Relaxed structures: Pm-3m KMgH3(110) on P42/mnm SnO2(110)

3 cells of KMgH3(110) on 3 of SnO2(110), with [1-11] along [1-10]; the film is strained by −1.2% and −2.4% in the plane and +0.5% along its normal. The learned potential PET-MAD placed the film on the substrate, for up to three pairs of terminations. DFT then relaxed up to 6 Å on each side of the interface, with the rest of the substrate held and the rest of the film rigid, and the same atoms of each slab alone.

The interface (63 H, 21 K, 21 Mg, 72 O and 36 Sn atoms), relaxed in r2SCAN+rVV10:
213
Lattice="0 6.7203 0 -9.6145 0 0 0 0 53.76" pbc="T T F"
O -6.411 0 7.138
O -3.206 0 7.138
O -0.001 0 7.138
O -8.012 2.111 8.311
O -4.807 2.111 8.311
O -1.602 2.111 8.311
O -8.013 4.6 8.308
O -4.808 4.6 8.308
O -1.603 4.6 8.308
Sn -8.012 6.716 8.303
Sn -4.808 6.716 8.303
Sn -1.603 6.716 8.303
Sn -6.411 3.356 8.573
Sn -3.206 3.356 8.573
Sn -0.001 3.356 8.573
O -9.613 6.716 9.75
O -6.408 6.716 9.75
O -3.203 6.716 9.75
O -6.41 3.359 10.566
O -3.205 3.359 10.566
O -0.001 3.359 10.566
O -8.012 1.313 11.844
O -4.807 1.313 11.844
O -1.602 1.313 11.844
O -8.012 5.403 11.845
O -4.807 5.403 11.845
O -1.603 5.403 11.845
Sn -6.41 6.718 11.797
Sn -3.205 6.718 11.797
Sn 0 6.718 11.797
Sn -8.012 3.358 11.886
Sn -4.808 3.358 11.886
Sn -1.603 3.358 11.886
O -6.41 3.36 13.143
O -3.205 3.36 13.143
O 0 3.36 13.143
O -6.41 0 13.891
O -3.205 0 13.891
O 0 0 13.891
Sn -8.012 0 15.197
Sn -4.807 0 15.197
Sn -1.602 0 15.197
O -8.012 2.054 15.197
O -4.807 2.054 15.197
O -1.602 2.054 15.197
Sn -6.41 3.36 15.197
Sn -3.205 3.36 15.197
Sn 0 3.36 15.197
O -8.012 4.666 15.197
O -4.807 4.666 15.197
O -1.602 4.666 15.197
O -6.41 0 16.503
O -3.205 0 16.503
O 0 0 16.503
O -6.41 3.36 17.251
O -3.205 3.36 17.251
O 0 3.36 17.251
Sn -6.41 0 18.557
Sn -3.205 0 18.557
Sn 0 0 18.557
O -8.012 1.306 18.557
O -4.807 1.306 18.557
O -1.602 1.306 18.557
Sn -8.012 3.36 18.557
Sn -4.807 3.36 18.557
Sn -1.602 3.36 18.557
O -8.012 5.414 18.557
O -4.807 5.414 18.557
O -1.602 5.414 18.557
O -6.41 3.36 19.863
O -3.205 3.36 19.863
O 0 3.36 19.863
O -6.41 0 20.611
O -3.205 0 20.611
O 0 0 20.611
Sn -4.803 0.006 21.916
Sn -1.605 0.006 21.895
O -8.012 2.052 21.924
O -4.804 2.058 21.911
O -1.603 2.058 21.899
Sn -6.407 3.364 21.921
Sn -3.202 3.365 21.926
Sn -0.002 3.357 21.921
O -8.019 4.665 21.91
O -4.801 4.673 21.913
O -1.599 4.672 21.922
Sn -8.013 6.717 21.9
O -3.184 0.018 23.219
O -0.014 0.014 23.203
O -6.418 6.714 23.203
O -0.016 3.342 23.979
O -6.401 3.376 23.964
O -3.178 3.35 23.98
O -4.86 1.321 25.141
O -8.048 5.409 25.145
Sn -9.612 0.012 25.225
O -4.74 5.372 25.213
Sn -6.406 6.676 25.23
Sn -3.225 0.06 25.26
O -8.021 1.329 25.34
O -1.556 1.325 25.32
Sn -4.791 3.341 25.302
Sn -7.998 3.374 25.263
Sn -1.599 3.381 25.306
O -1.642 5.444 25.412
O -6.414 3.377 26.614
O -9.594 3.596 26.634
O -3.16 3.172 26.66
H -6.38 6.379 26.913
H -3.483 0.238 27.02
H -9.494 6.693 27.059
Mg -9.387 5.085 27.952
Mg -3.159 1.823 28.29
H -1.775 0.578 28.488
Mg -6.289 3.8 28.528
K -3.113 5.076 28.514
K -9.477 2.043 28.61
H -7.71 4.997 28.569
H -4.797 2.664 28.711
K -6.343 0.583 28.876
H -0.672 4.729 29.564
H -2.321 2.786 29.81
H -5.461 4.995 29.837
H -3.968 0.505 29.907
H -7.172 2.734 29.907
H -8.579 0.391 30.155
K -1.48 0.456 31.182
H -9.511 2.697 31.322
K -4.661 2.717 31.332
Mg -1.48 3.795 31.255
K -7.895 4.955 31.301
H -3.04 4.971 31.26
Mg -4.649 6.099 31.349
Mg -7.904 1.574 31.444
H -6.247 0.497 31.458
H -0.653 4.972 32.641
H -2.284 2.715 32.703
H -5.452 4.936 32.72
H -8.669 0.503 32.844
H -3.844 0.461 32.757
H -7.088 2.74 32.751
K -6.273 0.475 34.151
H -1.466 0.475 34.151
Mg -3.068 1.595 34.151
K -9.478 2.715 34.151
H -4.67 2.715 34.151
Mg -6.273 3.835 34.151
H -7.875 4.955 34.151
K -3.068 4.955 34.151
Mg -9.478 6.075 34.151
H -8.676 0.475 35.563
H -3.869 0.475 35.563
H -7.074 2.715 35.563
H -2.267 2.715 35.563
H -5.472 4.955 35.563
H -0.664 4.955 35.563
H -6.273 0.475 36.975
K -1.466 0.475 36.975
Mg -7.875 1.595 36.975
H -9.478 2.715 36.975
K -4.67 2.715 36.975
Mg -1.466 3.835 36.975
K -7.875 4.955 36.975
H -3.068 4.955 36.975
Mg -4.67 6.075 36.975
H -8.676 0.475 38.387
H -3.869 0.475 38.387
H -7.074 2.715 38.387
H -2.267 2.715 38.387
H -5.472 4.955 38.387
H -0.664 4.955 38.387
K -6.273 0.475 39.799
H -1.466 0.475 39.799
Mg -3.068 1.595 39.799
K -9.478 2.715 39.799
H -4.67 2.715 39.799
Mg -6.273 3.835 39.799
H -7.875 4.955 39.799
K -3.068 4.955 39.799
Mg -9.478 6.075 39.799
H -8.676 0.475 41.211
H -3.869 0.475 41.211
H -7.074 2.715 41.211
H -2.267 2.715 41.211
H -5.472 4.955 41.211
H -0.664 4.955 41.211
H -6.272 0.476 42.612
K -1.481 0.454 42.598
Mg -7.879 1.587 42.634
H -9.477 2.717 42.612
K -4.686 2.694 42.598
Mg -1.47 3.827 42.634
K -7.891 4.934 42.598
H -3.067 4.957 42.612
Mg -4.675 6.067 42.634
H -8.707 0.437 43.917
H -2.298 2.677 43.917
H -5.503 4.917 43.917
H -3.917 0.404 44.122
H -7.122 2.644 44.122
H -0.712 4.884 44.122
H -1.57 0.326 45.337
Mg -3.012 1.669 45.323
H -4.775 2.566 45.337
Mg -6.217 3.91 45.323
H -7.98 4.806 45.337
Mg -9.422 6.15 45.323
K -6.335 0.407 45.676
K -9.54 2.647 45.676
K -3.131 4.887 45.676
H -8.742 0.398 46.697
H -2.332 2.638 46.697
H -5.537 4.878 46.697

The strained slab of Pm-3m KMgH3(110) alone (63 H, 21 K and 21 Mg atoms), relaxed in r2SCAN+rVV10:
105
Lattice="0 6.7203 0 -9.6145 0 0 0 0 33.6" pbc="T T F"
H -8.726 0.421 7.084
H -2.316 2.661 7.085
H -5.52 4.9 7.084
K -6.331 0.417 8.087
K -9.535 2.658 8.088
K -3.126 4.897 8.092
H -1.563 0.339 8.404
H -4.768 2.579 8.404
H -7.972 4.82 8.404
Mg -3.006 1.685 8.451
Mg -6.21 3.925 8.451
Mg -9.416 6.166 8.451
H -3.92 0.405 9.616
H -7.125 2.645 9.616
H -0.714 4.885 9.616
H -8.705 0.443 9.862
H -2.296 2.683 9.862
H -5.5 4.922 9.862
H -6.27 0.483 11.147
Mg -7.876 1.598 11.137
H -9.475 2.723 11.148
Mg -1.466 3.838 11.137
H -3.065 4.963 11.147
Mg -4.671 6.077 11.137
K -1.475 0.465 11.181
K -4.681 2.703 11.18
K -7.887 4.944 11.178
H -3.859 0.492 12.536
H -7.064 2.732 12.536
H -0.654 4.972 12.536
H -8.667 0.492 12.58
H -2.257 2.732 12.58
H -5.462 4.972 12.58
K -6.267 0.487 13.97
H -1.46 0.487 13.97
Mg -3.062 1.607 13.97
K -9.472 2.727 13.97
H -4.665 2.727 13.97
Mg -6.267 3.847 13.97
H -7.869 4.967 13.97
K -3.062 4.967 13.97
Mg -9.472 6.087 13.97
H -8.671 0.487 15.382
H -3.863 0.487 15.382
H -7.068 2.727 15.382
H -2.261 2.727 15.382
H -5.466 4.967 15.382
H -0.659 4.967 15.382
H -6.267 0.487 16.794
K -1.46 0.487 16.794
Mg -7.869 1.607 16.794
H -9.472 2.727 16.794
K -4.665 2.727 16.794
Mg -1.46 3.847 16.794
K -7.869 4.967 16.794
H -3.062 4.967 16.794
Mg -4.665 6.087 16.794
H -8.671 0.487 18.206
H -3.863 0.487 18.206
H -7.068 2.727 18.206
H -2.261 2.727 18.206
H -5.466 4.967 18.206
H -0.659 4.967 18.206
K -6.267 0.487 19.618
H -1.46 0.487 19.618
Mg -3.062 1.607 19.618
K -9.472 2.727 19.618
H -4.665 2.727 19.618
Mg -6.267 3.847 19.618
H -7.869 4.967 19.618
K -3.062 4.967 19.618
Mg -9.472 6.087 19.618
H -8.671 0.487 21.03
H -3.863 0.487 21.03
H -7.068 2.727 21.03
H -2.261 2.727 21.03
H -5.466 4.967 21.03
H -0.659 4.967 21.03
H -6.266 0.488 22.431
K -1.475 0.465 22.417
H -9.471 2.728 22.431
K -4.68 2.705 22.417
K -7.885 4.945 22.417
H -3.062 4.968 22.431
Mg -7.873 1.598 22.453
Mg -1.464 3.838 22.453
Mg -4.669 6.078 22.453
H -8.701 0.449 23.735
H -2.292 2.689 23.735
H -5.497 4.929 23.735
H -3.911 0.416 23.941
H -7.116 2.656 23.941
H -0.707 4.896 23.941
Mg -3.006 1.681 25.142
Mg -6.211 3.921 25.142
Mg -9.416 6.161 25.142
H -1.565 0.337 25.156
H -4.769 2.577 25.156
H -7.974 4.817 25.156
K -6.33 0.419 25.495
K -9.535 2.659 25.495
K -3.125 4.899 25.495
H -8.736 0.409 26.516
H -2.326 2.649 26.516
H -5.531 4.889 26.516
